Relaxed structures from a DFT study of Ti(CH3CH(CH2)CH3)Cl3 adsorbed on Al-terminated γ-TiAl(110)

They can include metastable forms and reference structures, such as a clean host or a free molecule. Learned potentials proposed many of the starting structures, and made any amorphous part.

A slab (Al48C4Cl3H9Ti37), relaxed in rev-vdW-DF2 with the first 48 atoms held:
101
Lattice="12.1905 0 0 -4.0635 11.2331 0 0 0 27.5" pbc="T T F"
Al 0 1.404 6
Al 4.064 1.404 6
Al 8.127 1.404 6
Al 0 4.212 6
Al 4.064 4.212 6
Al 8.127 4.212 6
Al 0 7.021 6
Al 4.064 7.021 6
Al 8.127 7.021 6
Al 0 9.829 6
Al 4.064 9.829 6
Al 8.127 9.829 6
Ti 2.032 0 7.404
Ti 6.095 0 7.404
Ti 10.159 0 7.404
Ti 2.032 2.808 7.404
Ti 6.095 2.808 7.404
Ti 10.159 2.808 7.404
Ti -2.032 5.617 7.404
Ti 2.032 5.617 7.404
Ti 6.095 5.617 7.404
Ti -2.032 8.425 7.404
Ti 2.032 8.425 7.404
Ti 6.095 8.425 7.404
Al 0 1.404 8.808
Al 4.064 1.404 8.808
Al 8.127 1.404 8.808
Al 0 4.212 8.808
Al 4.064 4.212 8.808
Al 8.127 4.212 8.808
Al 0 7.021 8.808
Al 4.064 7.021 8.808
Al 8.127 7.021 8.808
Al 0 9.829 8.808
Al 4.064 9.829 8.808
Al 8.127 9.829 8.808
Ti 2.032 0 10.212
Ti 6.095 0 10.212
Ti 10.159 0 10.212
Ti 2.032 2.808 10.212
Ti 6.095 2.808 10.212
Ti 10.159 2.808 10.212
Ti -2.032 5.617 10.212
Ti 2.032 5.617 10.212
Ti 6.095 5.617 10.212
Ti -2.032 8.425 10.212
Ti 2.032 8.425 10.212
Ti 6.095 8.425 10.212
Al 4.062 1.393 11.635
Al 8.136 1.416 11.64
Al -0.006 4.201 11.637
Al 4.064 4.218 11.634
Al 8.135 4.199 11.645
Al -0.002 7.022 11.621
Al 4.065 7.013 11.633
Al 8.13 7.016 11.623
Al -0.002 9.838 11.636
Al 4.069 9.828 11.619
Al 8.124 9.832 11.62
Al -0.009 1.418 11.654
Ti 10.164 0.019 13.044
Ti 2.069 2.804 13.05
Ti 6.053 2.805 13.049
Ti 10.159 5.597 13.046
Ti -2.028 8.424 13.027
Ti 2.033 8.427 13.027
Ti 6.09 8.421 13.025
Ti 1.989 0.015 13.067
Ti 6.13 0.01 13.055
Ti 2.008 5.606 13.051
Ti 6.126 5.6 13.059
Ti 10.162 2.81 13.189
Al 0.002 7.048 14.331
Al 4.063 7.005 14.347
Al 8.13 7.032 14.333
Al 0.001 9.845 14.346
Al 4.066 9.802 14.329
Al 8.123 9.801 14.319
Al 4.064 1.39 14.38
Al 4.066 4.22 14.384
Al 8.07 1.39 14.471
Al 0.069 4.239 14.463
Al 8.079 4.217 14.515
Al 0.023 1.4 14.574
Ti 10.247 2.752 15.93
H 1.595 0.246 16.436
H 11.218 0.22 16.696
C -0.369 1.143 16.7
Cl 8.62 1.108 16.746
H 2.024 2.689 16.759
Cl 8.521 4.338 16.794
Cl -0.383 4.411 16.77
C 1.048 0.788 17.234
H 11.37 1.778 17.505
C 1.882 2.009 17.612
H 2.877 1.695 17.965
H 8.509 10.138 18.129
H 1.401 2.582 18.421
C -3.145 11.055 18.418
H -2.151 10.765 18.794
H 0.365 0.292 19.247

A slab (Al48C4Cl3H9Ti37), relaxed in rev-vdW-DF2 with the first 48 atoms held:
101
Lattice="12.1905 0 0 -4.0635 11.2331 0 0 0 27.5" pbc="T T F"
Al 0 1.404 6
Al 4.064 1.404 6
Al 8.127 1.404 6
Al 0 4.212 6
Al 4.064 4.212 6
Al 8.127 4.212 6
Al 0 7.021 6
Al 4.064 7.021 6
Al 8.127 7.021 6
Al 0 9.829 6
Al 4.064 9.829 6
Al 8.127 9.829 6
Ti 2.032 0 7.404
Ti 6.095 0 7.404
Ti 10.159 0 7.404
Ti 2.032 2.808 7.404
Ti 6.095 2.808 7.404
Ti 10.159 2.808 7.404
Ti -2.032 5.617 7.404
Ti 2.032 5.617 7.404
Ti 6.095 5.617 7.404
Ti -2.032 8.425 7.404
Ti 2.032 8.425 7.404
Ti 6.095 8.425 7.404
Al 0 1.404 8.808
Al 4.064 1.404 8.808
Al 8.127 1.404 8.808
Al 0 4.212 8.808
Al 4.064 4.212 8.808
Al 8.127 4.212 8.808
Al 0 7.021 8.808
Al 4.064 7.021 8.808
Al 8.127 7.021 8.808
Al 0 9.829 8.808
Al 4.064 9.829 8.808
Al 8.127 9.829 8.808
Ti 2.032 0 10.212
Ti 6.095 0 10.212
Ti 10.159 0 10.212
Ti 2.032 2.808 10.212
Ti 6.095 2.808 10.212
Ti 10.159 2.808 10.212
Ti -2.032 5.617 10.212
Ti 2.032 5.617 10.212
Ti 6.095 5.617 10.212
Ti -2.032 8.425 10.212
Ti 2.032 8.425 10.212
Ti 6.095 8.425 10.212
Al 0.002 1.41 11.634
Al 4.066 1.405 11.623
Al 8.124 1.408 11.619
Al -0.002 4.208 11.634
Al 4.071 4.228 11.645
Al 8.123 4.224 11.636
Al -0.003 7.032 11.636
Al 4.074 7.007 11.642
Al 0 9.821 11.634
Al 4.067 9.827 11.617
Al 8.124 9.828 11.622
Al 8.119 7.009 11.653
Ti 6.096 0.004 13.022
Ti 10.153 0.001 13.022
Ti 6.088 2.834 13.046
Ti 10.14 2.82 13.048
Ti 1.983 5.619 13.048
Ti 6.102 8.405 13.043
Ti -2.027 11.23 13.031
Ti 2.062 2.821 13.056
Ti -1.999 5.628 13.056
Ti -2.081 8.412 13.07
Ti 2.069 8.411 13.056
Ti 6.116 5.618 13.195
Al 0 1.417 14.345
Al 4.064 1.381 14.337
Al 8.129 1.39 14.323
Al 0.011 9.816 14.335
Al 4.064 9.848 14.324
Al 8.12 9.864 14.328
Al -0.002 4.205 14.388
Al 0.001 7.036 14.38
Al 4.008 4.21 14.501
Al 8.203 4.187 14.462
Al 4.008 7.03 14.466
Al 8.142 7.043 14.62
Ti 6.166 5.64 15.927
H -2.042 8.631 16.402
Cl 4.587 7.328 16.734
Cl 7.762 4.004 16.766
Cl 4.455 4.069 16.788
C 7.814 7.152 16.778
H 7.498 8.21 16.837
H 9.768 6.183 16.934
C -2.184 8.264 17.43
H 7.079 6.662 17.467
C 9.196 6.967 17.467
H -1.189 8.117 17.877
H -2.699 9.055 18.002
C 9.027 6.515 18.924
H 8.484 5.562 18.993
H -2.182 6.383 19.406
H 8.47 7.274 19.497

A slab (Al48C4Cl3H9Ti37), relaxed in rev-vdW-DF2 with the first 48 atoms held:
101
Lattice="12.1905 0 0 -4.0635 11.2331 0 0 0 27.5" pbc="T T F"
Al 0 1.404 6
Al 4.064 1.404 6
Al 8.127 1.404 6
Al 0 4.212 6
Al 4.064 4.212 6
Al 8.127 4.212 6
Al 0 7.021 6
Al 4.064 7.021 6
Al 8.127 7.021 6
Al 0 9.829 6
Al 4.064 9.829 6
Al 8.127 9.829 6
Ti 2.032 0 7.404
Ti 6.095 0 7.404
Ti 10.159 0 7.404
Ti 2.032 2.808 7.404
Ti 6.095 2.808 7.404
Ti 10.159 2.808 7.404
Ti -2.032 5.617 7.404
Ti 2.032 5.617 7.404
Ti 6.095 5.617 7.404
Ti -2.032 8.425 7.404
Ti 2.032 8.425 7.404
Ti 6.095 8.425 7.404
Al 0 1.404 8.808
Al 4.064 1.404 8.808
Al 8.127 1.404 8.808
Al 0 4.212 8.808
Al 4.064 4.212 8.808
Al 8.127 4.212 8.808
Al 0 7.021 8.808
Al 4.064 7.021 8.808
Al 8.127 7.021 8.808
Al 0 9.829 8.808
Al 4.064 9.829 8.808
Al 8.127 9.829 8.808
Ti 2.032 0 10.212
Ti 6.095 0 10.212
Ti 10.159 0 10.212
Ti 2.032 2.808 10.212
Ti 6.095 2.808 10.212
Ti 10.159 2.808 10.212
Ti -2.032 5.617 10.212
Ti 2.032 5.617 10.212
Ti 6.095 5.617 10.212
Ti -2.032 8.425 10.212
Ti 2.032 8.425 10.212
Ti 6.095 8.425 10.212
Al 0.002 1.396 11.632
Al 4.065 1.397 11.624
Al 8.124 1.408 11.62
Al 0.006 4.214 11.618
Al 4.058 4.215 11.618
Al 8.126 4.221 11.635
Al 0.012 7.035 11.644
Al 8.122 7.008 11.637
Al 0.009 9.811 11.649
Al 4.059 9.82 11.633
Al 8.125 9.833 11.634
Al 4.057 7.032 11.651
Ti 2.023 2.802 13.021
Ti 6.093 2.808 13.025
Ti 10.167 2.813 13.025
Ti 2.047 5.636 13.042
Ti 6.126 8.416 13.047
Ti 2.034 11.212 13.045
Ti 6.073 11.225 13.046
Ti -1.995 5.631 13.061
Ti 6.046 5.627 13.066
Ti -2.086 8.418 13.055
Ti -2.006 11.21 13.06
Ti 2.066 8.422 13.197
Al -0.001 1.388 14.346
Al 4.064 1.414 14.333
Al 8.129 1.438 14.325
Al 0.007 4.187 14.326
Al 4.044 4.183 14.321
Al 8.13 4.225 14.337
Al 8.114 7.002 14.387
Al 8.117 9.833 14.388
Al -0.044 7.012 14.46
Al -0.049 9.826 14.503
Al 4.139 9.86 14.463
Al 4.094 6.994 14.621
Ti 2.111 8.385 15.928
H 5.873 5.081 16.465
H 3.322 4.867 16.68
Cl 0.598 6.671 16.727
C 3.886 6.977 16.792
Cl 0.383 9.933 16.796
Cl 3.691 10.076 16.756
H 4.865 7.461 16.971
C 5.35 5.007 17.431
C 3.913 5.532 17.351
H 3.231 7.559 17.487
H 5.371 3.952 17.747
H 5.922 5.596 18.167
C 3.265 5.447 18.74
H 2.22 5.783 18.726
H 3.285 4.411 19.113
H 3.821 6.074 19.456

A slab (Al48C4Cl3H9Ti37), relaxed in rev-vdW-DF2 with the first 48 atoms held:
101
Lattice="12.1905 0 0 -4.0635 11.2331 0 0 0 27.5" pbc="T T F"
Al 0 1.404 6
Al 4.064 1.404 6
Al 8.127 1.404 6
Al 0 4.212 6
Al 4.064 4.212 6
Al 8.127 4.212 6
Al 0 7.021 6
Al 4.064 7.021 6
Al 8.127 7.021 6
Al 0 9.829 6
Al 4.064 9.829 6
Al 8.127 9.829 6
Ti 2.032 0 7.404
Ti 6.095 0 7.404
Ti 10.159 0 7.404
Ti 2.032 2.808 7.404
Ti 6.095 2.808 7.404
Ti 10.159 2.808 7.404
Ti -2.032 5.617 7.404
Ti 2.032 5.617 7.404
Ti 6.095 5.617 7.404
Ti -2.032 8.425 7.404
Ti 2.032 8.425 7.404
Ti 6.095 8.425 7.404
Al 0 1.404 8.808
Al 4.064 1.404 8.808
Al 8.127 1.404 8.808
Al 0 4.212 8.808
Al 4.064 4.212 8.808
Al 8.127 4.212 8.808
Al 0 7.021 8.808
Al 4.064 7.021 8.808
Al 8.127 7.021 8.808
Al 0 9.829 8.808
Al 4.064 9.829 8.808
Al 8.127 9.829 8.808
Ti 2.032 0 10.212
Ti 6.095 0 10.212
Ti 10.159 0 10.212
Ti 2.032 2.808 10.212
Ti 6.095 2.808 10.212
Ti 10.159 2.808 10.212
Ti -2.032 5.617 10.212
Ti 2.032 5.617 10.212
Ti 6.095 5.617 10.212
Ti -2.032 8.425 10.212
Ti 2.032 8.425 10.212
Ti 6.095 8.425 10.212
Al 0.001 1.41 11.635
Al 4.071 1.394 11.633
Al 8.118 1.383 11.646
Al -0.002 4.204 11.635
Al 4.069 4.213 11.617
Al 8.125 4.209 11.622
Al 0.001 7.018 11.615
Al 4.061 7.028 11.62
Al 8.128 7.028 11.634
Al 0.006 9.841 11.649
Al 4.053 9.839 11.648
Al 8.131 9.82 11.636
Ti 2.059 2.8 13.048
Ti 6.104 2.787 13.038
Ti 2.04 5.617 13.02
Ti 6.1 5.619 13.022
Ti 10.148 5.608 13.028
Ti -2.062 11.229 13.043
Ti 10.121 2.787 13.062
Ti -1.994 8.432 13.054
Ti 2.003 8.441 13.053
Ti 6.077 8.442 13.065
Ti 6.146 11.228 13.059
Ti 2.003 11.226 13.198
Al 0.001 4.196 14.342
Al 4.068 4.235 14.322
Al 8.122 4.23 14.34
Al -0.001 6.976 14.31
Al 4.065 7.006 14.32
Al 8.133 7.032 14.35
Al 0.009 1.413 14.387
Al 8.148 9.816 14.393
Al 4 1.439 14.456
Al 8.169 1.397 14.508
Al 4.108 9.812 14.468
Al -0.031 9.798 14.598
Ti 1.94 11.175 15.935
H -0.964 7.911 16.49
H 1.504 7.387 16.735
Cl 7.736 1.514 16.79
Cl 4.458 1.655 16.753
Cl 3.483 9.512 16.755
C 0.037 9.821 16.752
H -0.832 10.488 16.881
C -0.358 8.417 17.274
H 0.771 10.213 17.5
C 0.838 7.524 17.6
H 0.499 6.53 17.931
H -2.178 9.14 18.249
H 1.441 7.965 18.411
C -1.278 8.556 18.494
H -1.599 7.567 18.856
H -0.755 9.067 19.319
